Relaxed surfaces of RuSi (P213)

Miller indices refer to the conventional cell with roughly a = 4.7 Å. A slab's termination, or an adsorbate's site, needn't be the most stable one. Unless it was free, the lattice is the bulk crystal's, which may come from another functional.

A (110) slab (16 Ru and 16 Si atoms), relaxed in r2SCAN:
32
Lattice="4.7052 0 0 0 6.6541 0 0 0 27.2293" pbc="T T F"
Si 3.03 6.572 7.317
Si 3.996 3.961 7.916
Ru 0.646 5.931 7.86
Ru 1.696 3.422 8.602
Ru 3.998 1.694 8.718
Si 1.59 1.127 9.229
Ru 2.973 5.782 9.558
Si 0.746 5.055 10.051
Si 3.13 3.326 10.489
Si 3.936 0.633 11.12
Ru 0.646 2.522 11.095
Ru 1.753 0.003 11.957
Ru 4.118 4.989 12.014
Ru 2.989 2.465 12.761
Si 1.617 4.398 12.785
Si 0.777 1.676 13.356
Si 3.129 6.642 13.874
Si 3.969 3.92 14.444
Ru 0.636 5.852 14.469
Ru 1.766 3.329 15.215
Ru 4.105 1.66 15.272
Si 1.584 1.03 16.11
Ru 2.998 5.795 16.134
Si 0.777 4.992 16.74
Si 3.099 3.263 17.178
Ru 0.62 2.535 17.671
Si 3.943 0.537 18
Ru 1.645 6.624 18.511
Ru 4.049 4.896 18.628
Si 1.644 4.357 19.313
Ru 2.999 2.386 19.37
Si 0.678 1.746 19.913

A (210) slab (20 Ru and 20 Si atoms), relaxed in r2SCAN:
40
Lattice="4.7052 0 0 0 10.5211 0 0 0 23.5207" pbc="T T F"
Si 4.024 10.518 7.334
Ru 2.97 5.332 7.363
Ru 4.046 8.114 7.548
Si 3.022 2.897 7.565
Si 0.746 4.499 7.614
Si 1.659 7.387 7.75
Ru 1.688 9.832 7.827
Ru 0.584 2.003 7.871
Si 3.923 6.385 9.297
Ru 2.979 1.324 9.407
Ru 4.057 3.966 9.516
Si 3.131 9.108 9.566
Si 0.753 0.42 9.679
Ru 1.737 5.54 9.924
Ru 0.677 8.192 9.924
Si 1.574 3.143 9.992
Si 3.948 2.148 11.464
Ru 3.005 7.611 11.457
Ru 4.104 10.25 11.502
Si 3.128 4.909 11.736
Si 0.775 6.664 11.784
Ru 1.751 1.323 12.018
Ru 0.653 3.963 12.064
Si 1.596 9.426 12.057
Si 3.927 8.43 13.528
Ru 3.029 3.381 13.596
Ru 4.09 6.033 13.597
Si 3.106 0.632 13.842
Si 0.779 2.465 13.955
Ru 1.704 7.607 14.004
Ru 0.627 10.249 14.113
Si 1.571 5.188 14.224
Ru 2.936 9.57 15.649
Ru 4.04 1.741 15.694
Si 4.011 4.186 15.771
Si 3.099 7.074 15.907
Ru 1.693 3.459 15.973
Si 0.67 8.676 15.956
Si 1.671 1.056 16.187
Ru 0.617 6.241 16.157

A (100) slab (12 Ru and 12 Si atoms), relaxed in r2SCAN:
24
Lattice="4.7052 0 0 0 4.7052 0 0 0 27.3185" pbc="T T F"
Ru 3.165 3.976 7.419
Si 3.908 1.633 7.47
Si 0.798 3.991 8.121
Ru 1.634 1.717 8.35
Ru 4.086 0.64 9.66
Si 3.122 3.098 9.661
Si 1.598 0.78 10.549
Ru 0.597 2.973 10.714
Ru 2.94 4.082 11.924
Si 3.918 1.593 12.06
Si 0.741 3.945 12.9
Ru 1.725 1.738 13.057
Ru 4.077 0.615 14.262
Si 3.094 3.113 14.418
Si 1.565 0.759 15.259
Ru 0.588 2.976 15.395
Ru 2.949 4.085 16.604
Si 3.95 1.573 16.77
Ru 1.733 1.713 17.659
Si 0.769 3.96 17.658
Ru 3.986 0.635 18.968
Si 3.151 3.067 19.197
Si 1.556 0.72 19.849
Ru 0.812 3.082 19.9

A (221) slab (28 Ru and 28 Si atoms), relaxed in r2SCAN with the first 21 atoms held:
56
Lattice="6.6541 0 0 3.327 9.9811 0 0 0 25.0722" pbc="T T F"
Ru 7.457 3.346 10.804
Si 6.654 5.905 11.092
Si 8.9 9.26 11.131
Ru 4.991 1.912 11.21
Si 4.991 8.29 11.405
Ru 0.861 0.574 11.589
Ru 3.327 4.149 11.94
Si 2.745 6.488 11.915
Ru 7.457 7.782 12.373
Si 3.327 0.36 12.66
Si 5.573 3.715 12.699
Ru 4.991 6.348 12.779
Si 1.664 2.745 12.974
Ru 7.515 5.01 13.157
Si 6.072 0.943 13.484
Ru 3.327 8.585 13.508
Ru 4.13 2.237 13.941
Si 3.327 4.796 14.228
Ru 1.664 0.803 14.347
Si 5.573 8.151 14.268
Si 8.318 7.181 14.542
Ru 6.666 0.984 7.327
Si 6.031 3.247 7.421
Ru 3.971 4.449 7.898
Si 3.444 6.832 7.951
Si 2.175 0.545 8.077
Ru 1.74 2.967 8.267
Si 8.432 9.524 8.331
Ru 4.165 1.739 8.454
Ru 6.595 5.235 8.827
Si 6.076 7.53 8.835
Ru 4.189 8.827 9.144
Si 6.674 1.464 9.542
Si 2.181 4.977 9.484
Ru 8.342 7.512 9.554
Si 4.976 3.874 9.907
Ru 4.188 6.141 10.096
Si 2.723 2.027 10.374
Ru 6.654 9.688 10.37
Ru 7.489 9.463 14.714
Ru 6.662 3.008 14.935
Si 6.09 5.402 15.098
Ru 4.07 6.682 15.428
Si 3.335 9.276 15.763
Si 2.311 2.678 15.89
Ru 8.32 5.136 15.943
Si 5.029 1.667 16.232
Ru 4.348 3.965 16.275
Ru 6.628 7.422 16.493
Si 6.049 9.774 16.787
Ru 0.789 1.198 16.974
Si 6.678 3.614 17.224
Si 8.856 7.126 17.31
Ru 8.347 9.603 17.353
Si 4.947 6.02 17.522
Ru 4.184 8.307 17.688

A (320) slab (32 Ru and 32 Si atoms), relaxed in r2SCAN:
64
Lattice="4.7052 0 0 0 16.9647 0 0 0 24.6968" pbc="T T F"
Si 3.037 15.969 7.324
Si 4.005 13.31 7.448
Ru 0.654 15.254 7.744
Ru 4.032 10.929 7.915
Ru 2.965 8.149 8.026
Ru 1.68 12.628 7.983
Si 1.641 10.207 8.196
Si 0.743 7.351 8.356
Si 3.035 5.759 8.494
Si 4.026 2.855 8.618
Ru 0.588 4.895 8.914
Ru 4.014 0.503 9.028
Ru 1.709 2.243 9.226
Ru 2.981 14.781 9.383
Si 1.609 16.82 9.412
Si 0.751 13.978 9.727
Si 3.924 9.43 9.833
Si 3.127 12.183 9.808
Ru 4.066 7.055 10.314
Ru 0.67 11.304 10.262
Ru 2.979 4.435 10.509
Ru 1.739 8.671 10.539
Si 0.755 3.565 10.911
Si 1.578 6.302 10.891
Si 3.125 1.714 11.067
Si 3.936 15.943 11.222
Ru 0.663 0.835 11.515
Ru 4.109 13.516 11.632
Ru 3.002 10.894 11.846
Ru 1.746 15.17 11.922
Si 1.61 12.775 12.246
Si 0.777 9.997 12.279
Si 3.13 8.272 12.417
Si 3.962 5.495 12.451
Ru 4.099 3.1 12.775
Ru 0.649 7.375 12.851
Ru 1.757 4.754 13.065
Ru 3.016 0.47 13.182
Si 1.584 2.326 13.475
Si 0.772 16.556 13.63
Si 3.93 11.968 13.806
Si 3.108 14.705 13.786
Ru 4.092 9.598 14.158
Ru 0.626 13.835 14.188
Ru 3.022 6.966 14.435
Ru 1.713 11.214 14.383
Si 0.775 6.087 14.889
Si 1.571 8.84 14.864
Si 3.104 4.291 14.97
Si 3.962 1.45 15.285
Ru 0.628 3.489 15.314
Ru 4.061 16.027 15.471
Ru 1.661 0.802 15.669
Ru 2.941 13.375 15.782
Si 1.674 15.414 16.079
Si 0.683 12.511 16.203
Si 3.095 10.919 16.341
Si 3.993 8.062 16.501
Ru 4.033 5.642 16.714
Ru 0.613 10.121 16.671
Ru 1.68 7.34 16.781
Ru 3.007 3.016 16.953
Si 1.652 4.96 17.249
Si 0.684 2.3 17.373

A (111) slab (16 Ru and 16 Si atoms), relaxed in r2SCAN with the first 14 atoms held:
32
Lattice="6.6541 0 0 3.327 5.7626 0 0 0 24.9477" pbc="T T F"
Si 2.745 0.336 10.539
Si 4.991 2.209 10.539
Si 2.246 3.218 10.539
Ru 7.457 1.457 11.332
Ru 4.188 4.339 11.332
Ru 8.318 5.729 11.332
Si 6.654 3.842 12.305
Ru 3.327 1.921 12.643
Si 1.664 0.288 13.256
Si 5.573 1.297 13.256
Si 2.745 4.178 13.256
Ru 7.515 2.418 14.048
Ru 4.991 3.808 14.048
Ru 7.457 5.299 14.048
Ru 0 0 7.37
Si 6.047 2.157 7.926
Si 8.416 4.159 7.926
Si 5.499 5.209 7.926
Ru 4.137 0.531 8.636
Ru 1.718 1.914 8.636
Ru 4.126 3.317 8.636
Si 0 0 9.613
Ru 6.654 3.842 9.932
Si 3.327 1.921 15.021
Ru 0 0 15.173
Si 6.036 2.253 16.078
Si 8.339 4.101 16.078
Si 5.587 5.171 16.078
Ru 4.295 0.532 16.685
Ru 1.64 1.777 16.685
Ru 4.046 3.454 16.685
Si 0 0 17.525

A (302) slab (32 Ru and 32 Si atoms), relaxed in r2SCAN:
64
Lattice="4.7052 0 0 0 16.9647 0 0 0 25.7407" pbc="T T F"
Si 3.999 0.933 7.584
Si 3.024 13.765 7.59
Ru 1.617 0.5 8.14
Ru 0.654 13.319 8.247
Ru 3.136 2.897 8.572
Si 4.008 11.398 8.662
Ru 4.012 15.796 8.668
Si 3.027 7.387 8.779
Si 0.801 2.492 9.143
Si 1.606 15.388 9.3
Ru 0.653 6.751 9.399
Ru 1.702 10.984 9.436
Si 3.956 4.832 9.732
Ru 4.012 9.313 9.862
Ru 2.973 13.472 9.944
Si 3.103 0.858 10.008
Si 1.583 8.842 10.496
Si 0.741 12.864 10.569
Ru 1.749 4.361 10.703
Ru 0.628 0.173 10.774
Ru 4.111 2.774 11.143
Ru 2.945 6.918 11.1
Si 3.94 15.28 11.185
Si 3.126 11.275 11.308
Si 0.715 6.292 11.714
Si 1.608 2.347 11.999
Ru 0.644 10.634 12.044
Ru 1.755 14.835 12.091
Si 3.941 8.753 12.345
Ru 2.977 0.455 12.401
Ru 4.108 13.213 12.491
Si 3.127 4.765 12.575
Ru 1.755 8.319 13.25
Si 0.775 16.767 13.166
Ru 0.624 4.112 13.34
Si 1.588 12.779 13.396
Ru 4.107 6.697 13.649
Si 3.96 2.22 13.741
Ru 2.996 10.898 13.697
Si 3.068 15.24 14.027
Si 0.773 10.257 14.433
Ru 1.758 1.794 14.598
Si 1.587 6.252 14.556
Ru 0.592 14.614 14.641
Ru 4.101 0.206 15.038
Ru 2.981 4.394 14.967
Si 3.094 8.668 15.172
Si 3.936 12.691 15.244
Si 0.75 3.71 15.733
Ru 0.62 8.06 15.796
Ru 1.66 12.219 15.878
Si 1.603 16.701 16.009
Ru 4.055 10.549 16.305
Ru 3.005 14.781 16.341
Si 3.959 6.144 16.44
Si 3.154 2.075 16.597
Si 0.674 14.145 16.962
Ru 1.659 5.737 17.072
Si 1.655 10.134 17.078
Ru 0.783 1.671 17.169
Ru 3.007 8.213 17.494
Ru 3.97 4.067 17.601
Si 1.646 3.634 18.157
Si 0.671 7.767 18.151

A (311) slab (32 Ru and 32 Si atoms), relaxed in r2SCAN with the first 25 atoms held:
64
Lattice="6.6541 0 0 3.327 11.0346 0 0 0 25.3438" pbc="T T F"
Si 4.991 6.821 10.544
Ru 6.654 8.544 10.815
Ru 4.188 0.259 10.864
Ru 7.457 5.777 10.864
Si 6.072 2.182 11.041
Si 8.9 7.699 11.041
Ru 1.664 1.47 11.549
Si 3.327 10.383 11.466
Si 1.664 3.812 11.963
Ru 3.327 5.535 12.233
Ru 4.13 2.767 12.282
Ru 4.188 8.285 12.282
Si 5.573 4.69 12.459
Si 6.072 10.207 12.459
Si 6.654 7.373 12.885
Ru 8.318 9.495 12.967
Si 4.991 0.802 13.381
Ru 6.654 2.525 13.652
Ru 7.515 5.275 13.701
Ru 4.13 10.792 13.701
Si 2.246 1.68 13.878
Si 2.745 7.198 13.878
Si 3.327 4.364 14.303
Ru 4.991 6.486 14.386
Si 4.991 8.828 14.8
Si 3.383 8.428 7.342
Ru 4.91 10.238 7.394
Si 1.811 1.638 7.848
Ru 3.357 3.558 8.046
Ru 4.003 0.748 8.198
Si 5.492 2.6 8.244
Ru 4.354 6.375 8.208
Si 6.012 8.228 8.233
Si 6.608 5.509 8.618
Ru 8.259 7.488 8.685
Si 8.34 9.829 9.034
Ru 7.449 3.295 9.347
Ru 6.633 0.54 9.42
Si 2.681 5.257 9.482
Ru 4.062 8.851 9.591
Si 5.573 10.716 9.612
Si 3.317 2.343 10.002
Ru 4.988 4.462 10.155
Ru 6.666 10.579 15.011
Ru 4.185 2.258 15.131
Ru 7.44 7.802 15.073
Si 6.039 4.28 15.33
Si 8.96 9.691 15.303
Si 6.67 1.35 15.669
Ru 1.657 3.469 15.707
Si 8.345 5.833 16.26
Ru 3.305 7.592 16.382
Ru 4.024 4.722 16.581
Ru 4.308 10.341 16.582
Si 5.492 6.663 16.797
Si 2.806 1.128 16.858
Ru 5.057 0.401 17.131
Si 6.63 9.465 17.123
Si 5.144 2.805 17.61
Ru 6.704 4.676 17.64
Ru 0.793 1.835 17.771
Ru 7.517 7.428 17.847
Si 9.139 9.235 17.881
Si 2.246 3.731 17.979

A (211) slab (24 Ru and 24 Si atoms), relaxed in r2SCAN with the first 16 atoms held:
48
Lattice="6.6541 0 0 0 8.1496 0 0 0 25.1454" pbc="T T F"
Si 6.072 3.633 11.052
Ru 4.188 1.71 11.212
Ru 3.327 7.143 11.643
Ru 1.664 3.021 11.676
Si 1.664 5.399 11.676
Si 0 0.917 11.964
Si 5.573 6.35 12.012
Ru 4.13 4.426 12.173
Si 2.745 0.917 12.973
Ru 0.861 7.143 13.133
Ru 4.991 0.304 13.597
Si 4.991 2.682 13.597
Ru 0 4.426 13.564
Si 2.246 3.633 13.933
Si 3.327 6.35 13.885
Ru 0.803 1.71 14.094
Si 6.116 0.68 7.475
Ru 4.407 7.238 7.629
Ru 1.712 0.253 7.929
Si 1.86 2.616 7.949
Ru 3.414 4.419 7.874
Si 6.639 6.401 8.094
Si 5.529 3.604 8.183
Ru 4.111 1.685 8.35
Si 2.66 6.303 8.987
Ru 0.806 4.398 9.196
Ru 0.002 1.701 9.747
Ru 4.982 5.702 9.798
Si 5.007 8.071 9.792
Si 3.32 3.645 10.033
Si 2.241 0.898 10.131
Ru 0.802 7.114 10.269
Si 6.044 6.423 14.929
Ru 4.193 4.43 15.067
Ru 3.332 1.731 15.369
Ru 1.67 5.703 15.427
Si 1.668 8.091 15.506
Si 0.022 3.571 15.744
Si 5.566 0.874 16.002
Ru 4.013 7.13 16.103
Si 2.791 3.601 16.944
Ru 0.972 1.716 16.954
Ru 0.081 7.195 17.15
Ru 5.018 2.952 17.32
Si 5.173 5.356 17.399
Si 3.328 1.055 17.632
Si 2.235 6.326 17.641
Ru 0.785 4.415 17.739

A (310) slab (28 Ru and 28 Si atoms), relaxed in r2SCAN with the first 21 atoms held:
56
Lattice="4.7052 0 0 0 14.879 0 0 0 24.5864" pbc="T T F"
Si 3.941 5.728 10.42
Si 1.588 2.455 10.644
Ru 1.744 4.849 10.878
Si 3.117 8.444 11.127
Ru 0.609 7.465 11.289
Ru 2.961 11.134 11.263
Si 0.765 10.155 11.425
Ru 4.097 13.75 11.674
Si 3.941 1.265 11.908
Si 1.588 12.87 12.131
Ru 1.744 0.385 12.366
Si 3.117 3.98 12.615
Ru 0.609 3.002 12.777
Ru 2.961 6.67 12.751
Si 0.765 5.691 12.913
Ru 4.097 9.287 13.162
Si 3.941 11.68 13.396
Si 1.588 8.407 13.619
Ru 1.744 10.8 13.854
Si 3.117 14.395 14.103
Ru 2.961 2.206 14.239
Ru 3.964 12.116 7.497
Si 4.01 14.549 7.571
Si 1.605 11.409 7.74
Ru 1.678 13.813 7.971
Si 3.019 2.557 8.184
Ru 2.962 5 8.338
Ru 0.572 1.607 8.361
Si 0.745 4.117 8.45
Ru 4.001 7.711 8.925
Si 3.985 10.127 8.867
Si 1.622 6.959 9.022
Ru 1.699 9.384 9.38
Si 3.088 12.876 9.619
Ru 2.969 0.726 9.781
Ru 0.622 11.949 9.876
Si 0.735 14.685 9.946
Ru 4.063 3.323 10.26
Ru 0.625 13.403 14.265
Si 0.743 1.256 14.45
Ru 4.056 4.834 14.629
Si 3.911 7.267 14.93
Si 1.546 3.925 15.11
Ru 1.644 6.354 15.217
Ru 0.605 9.09 15.739
Ru 2.942 12.538 15.702
Si 3.064 10.02 15.767
Si 0.664 11.583 15.893
Ru 4.039 0.314 16.102
Si 4.002 2.72 16.508
Si 1.666 14.425 16.494
Ru 1.673 1.961 16.611
Si 3.121 5.496 16.973
Ru 2.989 7.933 17.077
Ru 0.639 4.671 17.175
Si 0.594 7.183 17.248

A (201) slab (20 Ru and 20 Si atoms), relaxed in r2SCAN:
40
Lattice="4.7052 0 0 0 10.5211 0 0 0 25.3093" pbc="T T F"
Si 4.007 1.194 7.572
Si 3.006 7.689 8.028
Ru 1.624 0.807 8.172
Ru 3.132 3.251 8.326
Ru 0.648 7.178 8.722
Si 0.802 2.907 8.934
Ru 4.021 9.731 8.872
Si 3.957 5.306 9.253
Si 1.598 9.391 9.564
Si 3.102 1.393 9.977
Ru 1.748 4.958 10.272
Ru 2.937 7.536 10.39
Ru 0.621 0.805 10.814
Ru 4.111 3.435 10.891
Si 0.707 6.991 11.076
Si 3.932 9.509 11.397
Si 1.606 3.115 11.792
Si 3.121 5.59 12.086
Ru 2.971 1.275 12.394
Ru 1.753 9.189 12.359
Ru 0.618 5.037 12.915
Ru 4.106 7.644 12.951
Si 0.768 0.723 13.224
Si 3.959 3.198 13.517
Si 1.579 7.324 13.913
Si 3.06 9.843 14.233
Ru 1.758 2.878 14.418
Ru 2.974 5.508 14.495
Ru 0.585 9.298 14.919
Ru 4.1 1.355 15.037
Si 0.749 4.919 15.332
Si 3.95 7.443 15.746
Si 1.604 1.007 16.056
Si 3.154 3.405 16.375
Ru 1.669 7.103 16.437
Ru 3 9.655 16.587
Ru 0.78 3.062 16.984
Ru 3.976 5.506 17.138
Si 0.653 9.144 17.282
Si 1.654 5.119 17.737

A (301) slab (28 Ru and 28 Si atoms), relaxed in r2SCAN:
56
Lattice="4.7052 0 0 0 14.879 0 0 0 26.1001" pbc="T T F"
Si 3.963 1.436 7.568
Ru 3.185 3.608 8.057
Ru 1.6 1.204 8.222
Si 2.974 12.394 8.564
Si 0.812 3.38 8.705
Si 3.992 5.773 8.864
Ru 3.992 14.543 9.115
Ru 0.608 11.986 9.322
Ru 3.146 7.951 9.462
Ru 1.668 5.507 9.709
Si 1.566 14.309 9.847
Si 3.098 1.978 9.938
Si 3.941 10.162 10.039
Si 0.8 7.726 10.13
Ru 4.111 4.098 10.618
Ru 0.608 1.495 10.851
Ru 2.905 12.583 10.918
Ru 1.746 9.991 11.126
Si 3.15 6.427 11.363
Si 1.613 3.941 11.517
Si 0.683 12.123 11.671
Si 3.913 14.666 11.653
Ru 4.109 8.587 11.967
Ru 0.626 5.997 12.327
Ru 2.957 2.182 12.363
Ru 1.737 14.484 12.661
Si 3.1 10.886 12.846
Si 1.615 8.391 12.898
Si 3.968 4.256 13.202
Si 0.747 1.761 13.254
Ru 4.09 13.042 13.439
Ru 0.605 10.465 13.737
Ru 2.979 6.65 13.774
Ru 1.756 4.061 14.134
Si 3.035 0.524 14.429
Si 1.56 12.861 14.447
Si 3.965 8.706 14.584
Si 0.797 6.22 14.738
Ru 4.099 2.656 14.975
Ru 0.553 0.064 15.182
Ru 2.961 11.152 15.249
Ru 1.758 8.549 15.482
Si 3.153 4.921 15.97
Si 1.589 2.485 16.061
Si 0.746 10.669 16.162
Si 3.918 13.217 16.253
Ru 4.02 7.14 16.391
Ru 0.793 4.696 16.638
Ru 2.96 0.662 16.778
Ru 1.639 12.983 16.985
Si 1.639 6.874 17.236
Si 3.165 9.267 17.395
Si 0.622 0.253 17.536
Ru 3.953 11.443 17.878
Ru 0.832 9.039 18.043
Si 1.611 11.211 18.532
